Relaxed structures: Pm-3m SrZrO3(100) on P-4m2 InGaP2(100) [zincblende (110)]

4 cells of SrZrO3(100) on 3 of InGaP2(100), with [011] along [001]; the film is strained by +2.1% and −2.5% in the plane and +0.4% along its normal. The learned potential PET-MAD placed the film on the substrate, for up to three pairs of terminations. DFT then relaxed up to 6 Å on each side of the interface, with the rest of the substrate held and the rest of the film rigid, and the same atoms of each slab alone.

The interface (18 Ga, 18 In, 60 O, 36 P, 20 Sr and 20 Zr atoms), relaxed in r2SCAN+rVV10:
172
Lattice="0 5.7092 0 -11.954 0 0 0 0 57.6" pbc="T T F"
P -7.974 1.449 7.198
P -3.989 1.449 7.198
P -0.005 1.449 7.198
Ga -9.965 2.497 7.893
Ga -5.981 2.497 7.893
Ga -1.996 2.497 7.893
In -11.952 0.016 9.335
In -7.968 0.016 9.335
In -3.983 0.016 9.335
P -9.962 4.179 9.51
P -5.977 4.179 9.51
P -1.992 4.179 9.51
P -11.952 1.523 11.419
P -7.968 1.523 11.419
P -3.983 1.523 11.419
Ga -9.959 2.837 11.483
Ga -5.975 2.837 11.483
Ga -1.99 2.837 11.483
In -7.969 0 13.442
In -3.985 0 13.442
In 0 0 13.442
P -9.962 4.161 13.442
P -5.977 4.161 13.442
P -1.992 4.161 13.442
P -7.969 1.548 15.434
P -3.985 1.548 15.434
P 0 1.548 15.434
Ga -9.962 2.855 15.434
Ga -5.977 2.855 15.434
Ga -1.992 2.855 15.434
In -7.969 0 17.427
In -3.985 0 17.427
In 0 0 17.427
P -9.962 4.161 17.427
P -5.977 4.161 17.427
P -1.992 4.161 17.427
P -7.969 1.548 19.419
P -3.985 1.548 19.419
P 0 1.548 19.419
Ga -9.962 2.855 19.419
Ga -5.977 2.855 19.419
Ga -1.992 2.855 19.419
In -7.969 0 21.411
In -3.985 0 21.411
In 0 0 21.411
P -9.962 4.161 21.411
P -5.977 4.161 21.411
P -1.992 4.161 21.411
P -7.969 1.548 23.404
P -3.985 1.548 23.404
P 0 1.548 23.404
Ga -9.962 2.855 23.404
Ga -5.977 2.855 23.404
Ga -1.992 2.855 23.404
P -9.942 4.199 25.33
In -7.923 0.007 25.397
P -5.955 4.147 25.419
P -2.025 4.164 25.369
In -0.019 5.678 25.366
In -4.003 0.056 25.472
P -11.923 1.548 27.327
Ga -1.963 2.84 27.33
Ga -9.973 2.882 27.264
P -7.973 1.599 27.374
P -3.989 1.596 27.533
Ga -5.983 2.939 27.487
In -11.799 5.609 29.194
In -8.212 5.645 29.203
P -9.988 3.88 29.345
P -1.863 4.081 29.278
In -3.859 5.565 29.411
P -6.011 4.207 29.496
O -11.832 0.648 31.305
O -8.753 0.647 31.288
O -3.107 0.61 31.359
Zr -10.268 2.13 31.749
Zr -1.394 4.868 31.831
Zr -4.397 2.142 32
Zr -7.234 4.879 32.002
O -5.89 0.708 32.135
O -11.835 3.525 32.214
O -8.79 3.454 32.259
O -2.882 3.528 32.314
O -5.828 3.536 32.638
O -10.344 1.697 33.755
Sr -10.257 4.89 33.812
O -1.46 5.374 33.808
O -4.045 1.738 33.904
Sr -7.383 2.046 33.868
Sr -1.303 2.156 33.877
Sr -4.221 4.982 33.897
O -7.706 5.296 33.912
O -11.584 3.786 35.736
O -5.6 3.792 35.818
Zr -10.34 2.042 35.901
Zr -4.347 2.078 35.924
O -8.594 3.225 35.85
O -2.591 3.275 35.852
Zr -7.362 4.958 35.919
Zr -1.374 4.997 35.915
O -6.148 0.96 35.95
O -0.197 0.995 36.026
O -9.182 0.354 36.087
O -3.168 0.358 36.106
O -10.348 2.097 37.971
Sr -7.359 2.097 37.971
O -4.371 2.097 37.971
Sr -1.382 2.097 37.971
Sr -10.348 4.952 37.971
O -7.359 4.952 37.971
Sr -4.371 4.952 37.971
O -1.382 4.952 37.971
O -11.842 0.67 40.049
O -8.853 0.67 40.049
O -5.865 0.67 40.049
O -2.876 0.67 40.049
Zr -10.348 2.097 40.049
Zr -4.371 2.097 40.049
O -11.842 3.525 40.049
O -8.853 3.525 40.049
O -5.865 3.525 40.049
O -2.876 3.525 40.049
Zr -7.359 4.952 40.049
Zr -1.382 4.952 40.049
O -10.348 2.097 42.126
Sr -7.359 2.097 42.126
O -4.371 2.097 42.126
Sr -1.382 2.097 42.126
Sr -10.348 4.952 42.126
O -7.359 4.952 42.126
Sr -4.371 4.952 42.126
O -1.382 4.952 42.126
O -11.842 0.67 44.203
O -8.853 0.67 44.203
O -5.865 0.67 44.203
O -2.876 0.67 44.203
Zr -10.348 2.097 44.203
Zr -4.371 2.097 44.203
O -11.842 3.525 44.203
O -8.853 3.525 44.203
O -5.865 3.525 44.203
O -2.876 3.525 44.203
Zr -7.359 4.952 44.203
Zr -1.382 4.952 44.203
Sr -7.149 2.134 46.219
Sr -1.172 2.134 46.219
Sr -10.137 4.989 46.219
Sr -4.16 4.989 46.219
O -10.478 2.062 46.265
O -4.501 2.062 46.265
O -7.489 4.917 46.265
O -1.512 4.917 46.265
O -8.941 0.638 48.33
O -2.965 0.638 48.33
O -11.949 0.732 48.313
O -5.971 0.732 48.313
O -11.93 3.493 48.33
O -5.953 3.493 48.33
O -8.96 3.587 48.313
O -2.983 3.587 48.313
Zr -10.335 2.119 48.379
Zr -4.358 2.119 48.379
Zr -7.346 4.974 48.379
Zr -1.369 4.974 48.379
Sr -7.125 2.182 50.162
Sr -1.148 2.182 50.162
Sr -10.114 5.036 50.162
Sr -4.137 5.036 50.162
O -10.578 1.997 50.412
O -4.601 1.997 50.412
O -7.59 4.852 50.412
O -1.613 4.852 50.412

The strained slab of Pm-3m SrZrO3(100) alone (60 O, 20 Sr and 20 Zr atoms), relaxed in r2SCAN+rVV10:
100
Lattice="0 5.7092 0 -11.954 0 0 0 0 32" pbc="T T F"
O -11.92 0.747 6.611
O -5.939 0.744 6.679
O -8.92 0.606 6.929
O -2.944 0.612 6.937
Zr -10.373 2.077 6.875
Zr -4.388 2.087 6.875
O -11.781 3.592 6.905
O -5.804 3.592 6.863
Zr -7.346 4.968 6.872
Zr -1.36 4.977 6.878
O -8.805 3.466 7.047
O -2.821 3.477 7.053
Sr -7.314 2.096 8.708
Sr -1.34 2.096 8.719
Sr -10.372 4.957 8.722
Sr -4.41 4.962 8.707
O -10.559 1.927 8.828
O -4.574 1.975 8.829
O -7.159 5.068 8.829
O -1.161 5.122 8.831
O -9.168 3.835 10.787
O -3.188 3.842 10.786
O -8.532 0.993 10.87
O -2.554 1 10.877
Zr -10.355 2.082 10.902
Zr -4.378 2.087 10.903
O -6.201 3.186 10.91
O -0.223 3.19 10.895
Zr -7.341 4.957 10.903
Zr -1.366 4.96 10.902
O -11.499 0.324 11.008
O -5.521 0.323 10.989
O -10.343 2.1 12.948
Sr -7.355 2.1 12.948
O -4.366 2.1 12.948
Sr -1.378 2.1 12.948
Sr -10.343 4.954 12.948
O -7.355 4.954 12.948
Sr -4.366 4.954 12.948
O -1.378 4.954 12.948
O -11.837 0.672 15.025
O -8.849 0.672 15.025
O -5.86 0.672 15.025
O -2.872 0.672 15.025
Zr -10.343 2.1 15.025
Zr -4.366 2.1 15.025
O -11.837 3.527 15.025
O -8.849 3.527 15.025
O -5.86 3.527 15.025
O -2.872 3.527 15.025
Zr -7.355 4.954 15.025
Zr -1.378 4.954 15.025
O -10.343 2.1 17.102
Sr -7.355 2.1 17.102
O -4.366 2.1 17.102
Sr -1.378 2.1 17.102
Sr -10.343 4.954 17.102
O -7.355 4.954 17.102
Sr -4.366 4.954 17.102
O -1.378 4.954 17.102
O -11.837 0.672 19.18
O -8.849 0.672 19.18
O -5.86 0.672 19.18
O -2.872 0.672 19.18
Zr -10.343 2.1 19.18
Zr -4.366 2.1 19.18
O -11.837 3.527 19.18
O -8.849 3.527 19.18
O -5.86 3.527 19.18
O -2.872 3.527 19.18
Zr -7.355 4.954 19.18
Zr -1.378 4.954 19.18
O -10.473 2.065 21.242
Sr -7.144 2.137 21.196
O -4.496 2.065 21.242
Sr -1.167 2.137 21.196
O -7.485 4.92 21.242
O -1.508 4.92 21.242
Sr -10.133 4.991 21.196
Sr -4.156 4.991 21.196
O -8.937 0.641 23.306
O -2.96 0.641 23.306
O -11.944 0.735 23.29
O -5.967 0.735 23.29
O -11.925 3.495 23.306
O -5.949 3.495 23.306
O -8.956 3.59 23.29
O -2.978 3.59 23.29
Zr -10.331 2.122 23.356
Zr -4.354 2.122 23.356
Zr -7.342 4.976 23.356
Zr -1.365 4.976 23.356
Sr -7.121 2.184 25.138
Sr -1.144 2.184 25.138
Sr -10.109 5.039 25.138
Sr -4.132 5.039 25.138
O -10.574 2 25.389
O -4.597 2 25.389
O -7.585 4.854 25.389
O -1.608 4.854 25.389

The interface (18 Ga, 18 In, 60 O, 36 P, 20 Sr and 20 Zr atoms), relaxed in r2SCAN+rVV10:
172
Lattice="0 5.7092 0 -11.954 0 0 0 0 57.6" pbc="T T F"
P -9.967 3.951 7.179
P -5.983 3.951 7.179
P -1.998 3.951 7.179
In -7.976 5.305 7.746
In -3.991 5.305 7.746
In -0.006 5.305 7.746
P -7.969 1.534 9.319
P -3.984 1.534 9.319
P 0.001 1.534 9.319
Ga -9.96 2.845 9.29
Ga -5.975 2.845 9.29
Ga -1.99 2.845 9.29
P -9.962 4.134 11.319
P -5.978 4.134 11.319
P -1.993 4.134 11.319
In -7.968 5.697 11.351
In -3.984 5.697 11.351
In 0.001 5.697 11.351
P -7.969 1.548 13.32
P -3.985 1.548 13.32
P 0 1.548 13.32
Ga -9.962 2.855 13.32
Ga -5.977 2.855 13.32
Ga -1.992 2.855 13.32
In -7.969 0 15.312
In -3.985 0 15.312
In 0 0 15.312
P -9.962 4.161 15.312
P -5.977 4.161 15.312
P -1.992 4.161 15.312
P -7.969 1.548 17.305
P -3.985 1.548 17.305
P 0 1.548 17.305
Ga -9.962 2.855 17.305
Ga -5.977 2.855 17.305
Ga -1.992 2.855 17.305
In -7.969 0 19.297
In -3.985 0 19.297
In 0 0 19.297
P -9.962 4.161 19.297
P -5.977 4.161 19.297
P -1.992 4.161 19.297
P -7.969 1.548 21.289
P -3.985 1.548 21.289
P 0 1.548 21.289
Ga -9.962 2.855 21.289
Ga -5.977 2.855 21.289
Ga -1.992 2.855 21.289
In -7.969 0 23.282
In -3.985 0 23.282
In 0 0 23.282
P -9.962 4.161 23.282
P -5.977 4.161 23.282
P -1.992 4.161 23.282
Ga -2.018 2.843 25.227
P -3.998 1.531 25.307
P -7.975 1.552 25.28
P -0.021 1.555 25.269
Ga -9.974 2.852 25.278
Ga -5.979 2.868 25.303
P -2.006 4.193 27.195
In -11.936 0.031 27.282
P -10.001 4.163 27.268
P -5.988 4.172 27.321
In -7.998 5.678 27.259
In -4.031 0.032 27.37
Ga -1.989 2.461 28.723
P -8.051 1.497 29.207
Ga -10.02 2.84 29.245
Ga -6.108 2.845 29.32
P -0.009 1.404 29.414
P -4.031 1.516 29.467
O -9.819 3.688 30.973
O -6.451 3.709 30.985
Zr -8.255 2.204 31.739
O -0.764 3.699 31.707
Zr -11.324 5.158 31.748
Zr -5.173 5.204 31.849
Zr -2.3 2.251 31.877
O -3.711 3.748 31.965
O -9.725 0.922 32.153
O -6.727 0.909 32.155
O -0.808 0.782 32.302
O -3.751 0.856 32.481
O -8.123 2.785 33.701
O -11 4.766 33.718
Sr -11.37 2.271 33.762
Sr -5.321 2.317 33.787
O -2.067 2.581 33.845
O -5.548 4.799 33.769
Sr -2.252 5.081 33.761
Sr -8.297 5.259 33.842
O -4.015 1.144 35.749
O -9.96 1.165 35.672
O -7.004 0.639 35.757
O -0.988 0.59 35.753
Zr -2.255 2.305 35.841
Zr -8.221 2.373 35.828
Zr -11.198 5.122 35.824
Zr -5.255 5.136 35.832
O -3.46 4.03 35.889
O -6.421 3.425 36.013
O -0.425 3.432 35.957
O -9.38 4.075 35.985
Sr -11.203 2.312 37.889
O -8.214 2.312 37.889
Sr -5.226 2.312 37.889
O -2.237 2.312 37.889
O -11.203 5.167 37.889
Sr -8.214 5.167 37.889
O -5.226 5.167 37.889
Sr -2.237 5.167 37.889
O -9.709 0.885 39.967
O -6.72 0.885 39.967
O -3.732 0.885 39.967
O -0.743 0.885 39.967
Zr -8.214 2.312 39.967
Zr -2.237 2.312 39.967
O -9.709 3.74 39.967
O -6.72 3.74 39.967
O -3.732 3.74 39.967
O -0.743 3.74 39.967
Zr -11.203 5.167 39.967
Zr -5.226 5.167 39.967
Sr -11.203 2.312 42.044
O -8.214 2.312 42.044
Sr -5.226 2.312 42.044
O -2.237 2.312 42.044
O -11.203 5.167 42.044
Sr -8.214 5.167 42.044
O -5.226 5.167 42.044
Sr -2.237 5.167 42.044
O -9.709 0.885 44.121
O -6.72 0.885 44.121
O -3.732 0.885 44.121
O -0.743 0.885 44.121
Zr -8.214 2.312 44.121
Zr -2.237 2.312 44.121
O -9.709 3.74 44.121
O -6.72 3.74 44.121
O -3.732 3.74 44.121
O -0.743 3.74 44.121
Zr -11.203 5.167 44.121
Zr -5.226 5.167 44.121
Sr -10.992 2.349 46.137
Sr -5.015 2.349 46.137
Sr -8.004 5.204 46.137
Sr -2.027 5.204 46.137
O -8.345 2.278 46.183
O -2.368 2.278 46.183
O -11.333 5.132 46.183
O -5.356 5.132 46.183
O -9.815 0.948 48.231
O -6.808 0.853 48.248
O -3.838 0.948 48.231
O -0.831 0.853 48.248
O -9.797 3.708 48.248
O -3.82 3.708 48.248
O -6.827 3.802 48.231
O -0.85 3.802 48.231
Zr -8.202 2.334 48.297
Zr -2.225 2.334 48.297
Zr -11.19 5.189 48.297
Zr -5.213 5.189 48.297
Sr -10.969 2.397 50.079
Sr -4.992 2.397 50.079
Sr -7.981 5.252 50.079
Sr -2.004 5.252 50.079
O -8.445 2.212 50.33
O -2.468 2.212 50.33
O -11.434 5.067 50.33
O -5.457 5.067 50.33

The interface (18 Ga, 18 In, 60 O, 36 P, 20 Sr and 20 Zr atoms), relaxed in r2SCAN+rVV10:
172
Lattice="0 5.7092 0 -11.954 0 0 0 0 57.6" pbc="T T F"
P -7.974 1.449 7.279
P -3.989 1.449 7.279
P -0.005 1.449 7.279
Ga -9.965 2.497 7.974
Ga -5.981 2.497 7.974
Ga -1.996 2.497 7.974
In -11.952 0.016 9.417
In -7.968 0.016 9.417
In -3.983 0.016 9.417
P -9.962 4.179 9.591
P -5.977 4.179 9.591
P -1.992 4.179 9.591
P -11.952 1.523 11.5
P -7.968 1.523 11.5
P -3.983 1.523 11.5
Ga -9.959 2.837 11.565
Ga -5.975 2.837 11.565
Ga -1.99 2.837 11.565
In -7.969 0 13.523
In -3.985 0 13.523
In 0 0 13.523
P -9.962 4.161 13.523
P -5.977 4.161 13.523
P -1.992 4.161 13.523
P -7.969 1.548 15.516
P -3.985 1.548 15.516
P 0 1.548 15.516
Ga -9.962 2.855 15.516
Ga -5.977 2.855 15.516
Ga -1.992 2.855 15.516
In -7.969 0 17.508
In -3.985 0 17.508
In 0 0 17.508
P -9.962 4.161 17.508
P -5.977 4.161 17.508
P -1.992 4.161 17.508
P -7.969 1.548 19.5
P -3.985 1.548 19.5
P 0 1.548 19.5
Ga -9.962 2.855 19.5
Ga -5.977 2.855 19.5
Ga -1.992 2.855 19.5
In -7.969 0 21.493
In -3.985 0 21.493
In 0 0 21.493
P -9.962 4.161 21.493
P -5.977 4.161 21.493
P -1.992 4.161 21.493
P -7.969 1.548 23.485
P -3.985 1.548 23.485
P 0 1.548 23.485
Ga -9.962 2.855 23.485
Ga -5.977 2.855 23.485
Ga -1.992 2.855 23.485
P -6.028 4.179 25.438
P -1.942 4.176 25.436
In -3.982 5.642 25.376
P -9.963 4.134 25.499
In -11.912 0.049 25.558
In -8.016 0.046 25.553
P -3.988 1.636 27.27
Ga -6.038 2.849 27.391
Ga -1.935 2.861 27.402
P -11.945 1.541 27.646
P -7.979 1.531 27.647
Ga -9.963 2.909 27.562
In -4.006 5.419 28.722
P -5.868 3.948 29.448
P -2.116 4.016 29.424
P -9.966 4.133 29.538
In -7.823 5.484 29.56
In -0.147 5.516 29.575
O -7.313 0.027 31.738
O -0.577 0.088 31.742
O -3.715 1.885 31.883
Sr -7.391 2.522 31.938
Sr -1.235 2.469 31.941
O -9.781 2.036 32.007
Sr -4.271 5.247 31.986
Sr -10.048 5.38 32.21
O -5.726 3.662 33.511
O -2.73 4.168 33.563
O -11.739 3.634 33.695
Zr -4.002 2.408 33.765
O -8.69 4.105 33.837
Zr -10.03 2.436 33.917
Zr -7.024 5.367 33.876
Zr -1.002 5.367 33.858
O -5.218 0.719 34.022
O -2.142 1.352 34.112
O -8.187 1.302 34.225
O -11.17 0.715 34.255
O -4.086 2.626 35.901
O -6.949 5.094 35.917
O -1.14 5.086 35.905
Sr -6.839 2.512 35.98
Sr -0.887 2.499 35.992
O -10.078 2.689 35.986
Sr -9.838 5.261 36.048
Sr -3.889 5.262 35.974
O -11.452 1.024 38.002
O -8.463 1.024 38.002
O -5.475 1.024 38.002
O -2.486 1.024 38.002
Zr -9.958 2.451 38.002
Zr -3.981 2.451 38.002
O -11.452 3.878 38.002
O -8.463 3.878 38.002
O -5.475 3.878 38.002
O -2.486 3.878 38.002
Zr -6.969 5.305 38.002
Zr -0.992 5.305 38.002
O -9.958 2.451 40.079
Sr -6.969 2.451 40.079
O -3.981 2.451 40.079
Sr -0.992 2.451 40.079
Sr -9.958 5.305 40.079
O -6.969 5.305 40.079
Sr -3.981 5.305 40.079
O -0.992 5.305 40.079
O -11.452 1.024 42.156
O -8.463 1.024 42.156
O -5.475 1.024 42.156
O -2.486 1.024 42.156
Zr -9.958 2.451 42.156
Zr -3.981 2.451 42.156
O -11.452 3.878 42.156
O -8.463 3.878 42.156
O -5.475 3.878 42.156
O -2.486 3.878 42.156
Zr -6.969 5.305 42.156
Zr -0.992 5.305 42.156
O -9.958 2.451 44.233
Sr -6.969 2.451 44.233
O -3.981 2.451 44.233
Sr -0.992 2.451 44.233
Sr -9.958 5.305 44.233
O -6.969 5.305 44.233
Sr -3.981 5.305 44.233
O -0.992 5.305 44.233
O -11.448 1.018 46.289
O -8.463 1.023 46.283
O -5.471 1.018 46.289
O -2.486 1.023 46.283
Zr -9.96 2.45 46.282
Zr -3.983 2.45 46.282
O -11.451 3.878 46.283
O -8.459 3.873 46.289
O -5.474 3.878 46.283
O -2.482 3.873 46.289
Zr -6.972 5.305 46.282
Zr -0.995 5.305 46.282
O -9.951 2.447 48.375
O -3.974 2.447 48.375
O -6.963 5.301 48.375
O -0.986 5.301 48.375
Sr -6.98 2.453 48.491
Sr -1.003 2.453 48.491
Sr -9.968 5.307 48.491
Sr -3.991 5.307 48.491
O -11.449 1.017 50.323
O -8.462 1.021 50.313
O -5.472 1.017 50.323
O -2.485 1.021 50.313
Zr -9.962 2.449 50.331
Zr -3.985 2.449 50.331
O -11.451 3.876 50.313
O -8.46 3.872 50.323
O -5.474 3.876 50.313
O -2.483 3.872 50.323
Zr -6.974 5.303 50.331
Zr -0.997 5.303 50.331

The strained slab of Pm-3m SrZrO3(100) alone (60 O, 20 Sr and 20 Zr atoms), relaxed in r2SCAN+rVV10:
100
Lattice="0 5.7092 0 -11.954 0 0 0 0 32" pbc="T T F"
O -9.782 2.098 6.756
O -3.806 2.096 6.755
O -6.796 5.65 6.756
O -0.815 5.65 6.755
Sr -7.28 2.368 6.925
Sr -1.302 2.367 6.923
Sr -10.265 5.38 6.924
Sr -4.293 5.379 6.925
O -11.784 3.561 8.593
O -5.805 3.564 8.593
O -8.794 4.184 8.594
O -2.816 4.184 8.591
Zr -10.021 2.43 8.757
Zr -4.043 2.431 8.756
Zr -7.032 5.317 8.758
Zr -1.053 5.316 8.756
O -11.137 0.683 9.004
O -5.162 0.685 9.004
O -8.15 1.354 9.005
O -2.173 1.353 9.004
O -10.044 2.636 10.842
O -4.064 2.636 10.841
O -7.054 5.111 10.842
O -1.077 5.112 10.841
Sr -6.874 2.488 10.912
Sr -0.9 2.487 10.912
Sr -9.864 5.26 10.913
Sr -3.885 5.26 10.911
O -11.46 1.02 12.916
O -8.472 1.02 12.916
O -5.483 1.02 12.916
O -2.494 1.02 12.916
Zr -9.966 2.447 12.916
Zr -3.989 2.447 12.916
O -11.46 3.874 12.916
O -8.472 3.874 12.916
O -5.483 3.874 12.916
O -2.494 3.874 12.916
Zr -6.977 5.302 12.916
Zr -1 5.302 12.916
O -9.966 2.447 14.993
Sr -6.977 2.447 14.993
O -3.989 2.447 14.993
Sr -1 2.447 14.993
Sr -9.966 5.302 14.993
O -6.977 5.302 14.993
Sr -3.989 5.302 14.993
O -1 5.302 14.993
O -11.46 1.02 17.07
O -8.472 1.02 17.07
O -5.483 1.02 17.07
O -2.494 1.02 17.07
Zr -9.966 2.447 17.07
Zr -3.989 2.447 17.07
O -11.46 3.874 17.07
O -8.472 3.874 17.07
O -5.483 3.874 17.07
O -2.494 3.874 17.07
Zr -6.977 5.302 17.07
Zr -1 5.302 17.07
O -9.966 2.447 19.148
Sr -6.977 2.447 19.148
O -3.989 2.447 19.148
Sr -1 2.447 19.148
Sr -9.966 5.302 19.148
O -6.977 5.302 19.148
Sr -3.989 5.302 19.148
O -1 5.302 19.148
O -11.456 1.014 21.204
O -8.471 1.02 21.197
O -5.479 1.014 21.204
O -2.494 1.02 21.197
Zr -9.968 2.446 21.196
Zr -3.991 2.446 21.196
O -11.459 3.874 21.197
O -8.467 3.869 21.204
O -5.482 3.874 21.197
O -2.49 3.869 21.204
Zr -6.98 5.301 21.196
Zr -1.003 5.301 21.196
O -9.959 2.443 23.29
O -3.982 2.443 23.29
O -6.971 5.298 23.29
O -0.994 5.298 23.29
Sr -6.988 2.449 23.405
Sr -1.011 2.449 23.405
Sr -9.976 5.304 23.405
Sr -3.999 5.304 23.405
O -11.457 1.013 25.237
O -8.47 1.017 25.228
O -5.48 1.013 25.237
O -2.494 1.017 25.228
Zr -9.97 2.445 25.245
Zr -3.993 2.445 25.245
O -11.459 3.872 25.228
O -8.468 3.868 25.237
O -5.482 3.872 25.228
O -2.491 3.868 25.237
Zr -6.982 5.3 25.245
Zr -1.005 5.3 25.245
